Relaxed surfaces of Ba3GaN3 (P63/m)

Miller indices refer to the conventional cell with roughly a = 8.1 Å, c = 5.8 Å. A slab's termination, or an adsorbate's site, needn't be the most stable one. Unless it was free, the lattice is the bulk crystal's, which may come from another functional.

A (0001) slab (12 Ba, 4 Ga and 12 N atoms), relaxed in r2SCAN:
28
Lattice="8.0128 0 0 -4.0064 6.9393 0 0 0 24.4463" pbc="T T F"
Ba 0.953 2.467 7.929
Ba -2.346 4.881 7.929
Ba 1.394 6.531 7.929
Ga 4.006 2.313 7.957
N 2.931 0.736 8.082
N 5.909 2.171 8.082
N 3.178 4.032 8.082
N 0.798 2.89 10.666
Ga 0 4.626 10.662
N -1.903 4.803 10.666
N 1.104 6.186 10.666
Ba 2.625 0.48 10.789
Ba 6.284 2.033 10.789
Ba 3.11 4.426 10.789
Ba 0.897 2.513 13.657
Ba -2.278 4.906 13.657
Ba 1.381 6.459 13.657
N 2.902 0.754 13.781
N 5.909 2.136 13.781
Ga 4.006 2.313 13.784
N 3.208 4.049 13.781
N 0.828 2.907 16.364
N -1.903 4.769 16.364
N 1.075 6.203 16.364
Ba 2.613 0.408 16.517
Ba 6.353 2.059 16.517
Ba 3.054 4.472 16.517
Ga 0 4.626 16.49

A (10-12) slab (24 Ba, 8 Ga and 24 N atoms), relaxed in r2SCAN:
56
Lattice="8.0128 0 0 0 15.028 0 0 0 27.5516" pbc="T T F"
Ba 1.625 14.408 8.013
N 7.321 13.778 8.626
Ba 5.009 12.489 8.851
Ga 0.035 12.101 9.047
N 1.95 12.059 9.145
Ba 3.019 3.192 9.723
N 6.92 10.739 9.705
Ba 1.432 9.651 10.036
N 2.045 0.644 10.333
Ga 3.907 0.4 10.639
Ba 7.099 0.508 10.602
N 4.923 1.978 10.604
Ba 5.571 8.493 10.664
N 3.02 7.656 11.107
N 4.739 13.825 11.215
Ga 3.93 6.056 11.58
Ba 0.793 6.208 11.647
Ba 2.222 13.061 11.688
N 5.825 6.054 11.775
N 2.868 4.518 12.03
Ba 6.625 11.837 12.243
Ba 5.516 3.536 12.6
N 1.099 10.587 12.72
Ba 1.858 1.943 13.132
N 6.047 9.424 13.247
Ga 7.942 9.205 13.313
N 7.337 1.278 13.582
Ba 3.043 8.988 13.573
N 0.675 7.565 13.97
Ba 4.97 14.884 13.978
Ga 0.07 14.667 14.239
N 1.966 14.448 14.305
Ba 6.154 6.901 14.42
N 6.914 13.285 14.832
Ba 2.497 5.308 14.951
Ba 1.388 12.034 15.309
N 5.145 4.326 15.521
N 2.188 2.79 15.777
Ba 7.22 2.636 15.904
Ba 5.791 10.811 15.864
Ga 4.083 2.788 15.971
N 3.273 10.047 16.336
N 4.993 1.188 16.445
Ba 2.442 0.351 16.888
N 3.09 6.865 16.947
Ba 0.914 8.336 16.95
Ga 4.106 8.444 16.913
N 5.968 8.199 17.218
Ba 6.58 14.221 17.515
Ba 4.993 5.652 17.829
N 1.093 13.133 17.847
N 6.063 11.813 18.407
Ga 7.978 11.771 18.505
Ba 3.004 11.383 18.7
N 0.692 10.094 18.925
Ba 6.388 9.464 19.539

A (10-11) slab (18 Ba, 6 Ga and 18 N atoms), relaxed in r2SCAN:
42
Lattice="8.0128 0 0 4.0064 9.0211 0 0 0 28.7257" pbc="T T F"
Ba 1.559 1.129 8.065
Ba 3.015 5.058 8.651
N 7.237 0.614 8.799
Ba 8.924 8.539 9.45
Ga 4.013 8.17 9.667
N 5.916 8.217 9.738
N 4.93 4.128 9.794
N 2.02 2.875 10.029
Ba 7.072 2.775 10.326
Ga 3.879 2.705 10.391
N 10.888 6.915 10.521
N 4.693 1.324 11.413
Ba 5.604 6.093 11.357
Ba 2.159 0.756 12.029
Ba 9.785 4.887 12.331
N 7.249 4.253 12.906
Ba 10.615 8.646 12.931
Ba 4.91 3.05 13.803
N 5.097 7.711 13.773
Ga 8.032 2.903 13.995
N 1.923 2.763 14.122
N 10.096 6.631 14.604
Ga 3.987 6.491 14.73
Ba 7.11 6.345 14.923
N 6.922 1.684 14.953
Ba 1.405 0.749 15.795
N 4.77 5.142 15.82
Ba 2.234 4.507 16.395
Ba 9.86 8.639 16.697
N 7.327 8.071 17.313
Ba 6.415 3.302 17.369
N 1.132 2.48 18.205
Ga 8.14 6.69 18.334
Ba 4.947 6.62 18.4
N 9.999 6.52 18.696
N 7.089 5.267 18.931
N 6.103 1.178 18.988
Ga 8.006 1.224 19.059
Ba 3.095 0.856 19.276
N 4.782 8.78 19.927
Ba 9.005 4.337 20.074
Ba 10.46 8.266 20.661

A (20-21) slab (24 Ba, 8 Ga and 24 N atoms), relaxed in r2SCAN:
56
Lattice="8.0128 0 0 4.0064 13.4558 0 0 0 28.6724" pbc="T T F"
Ba 1.569 2.888 8.212
N 7.229 2.51 9.061
Ba 6.011 8.574 9.723
N 1.81 4.89 9.757
Ba 6.915 5.028 9.76
N 4.495 6.771 9.821
Ba 4.901 1.6 9.922
Ga 3.676 5.104 9.939
Ga 8.034 1.298 10.244
Ba 10.967 11.434 10.284
N 1.921 1.34 10.354
Ba 9.909 7.51 10.838
N 4.702 3.909 11.083
N 5.15 10.559 11.305
N 6.94 0.287 11.438
N 7.321 7.294 11.638
Ba 2.194 3.503 12.061
N 10.177 10.076 12.415
Ba 5.577 13.226 12.442
Ga 4.03 9.835 12.659
Ba 4.911 6.413 12.779
Ba 7.226 9.826 12.841
Ga 8.071 6.311 13.085
Ba 6.62 2.83 13.176
N 1.958 6.219 13.27
Ba 9.773 12.571 13.816
N 4.805 8.987 14.158
N 1.044 2.208 14.307
N 6.969 5.451 14.366
N 7.214 12.128 14.514
Ba 10.259 8.544 14.856
N 6.055 1.44 15.403
Ba 9.406 4.828 15.497
Ga 7.955 1.348 15.587
Ba 4.794 11.288 15.832
Ba 3.101 1.246 15.893
Ga 7.989 11.279 16.013
Ba 6.442 7.888 16.231
N 9.855 11.038 16.258
Ba 5.819 4.155 16.612
N 0.692 0.365 17.034
N 9.086 7.371 17.234
N 6.869 10.555 17.368
N 3.311 3.749 17.59
Ba 6.117 0.149 17.834
N 6.092 6.318 18.319
Ga 7.992 6.36 18.428
Ba 9.065 9.681 18.388
Ga 4.337 2.554 18.734
Ba 3.112 6.058 18.75
N 3.517 0.887 18.852
Ba 1.098 2.63 18.912
N 6.203 2.769 18.915
Ba 6.009 12.54 18.949
N 8.796 5.148 19.611
Ba 6.444 4.77 20.461
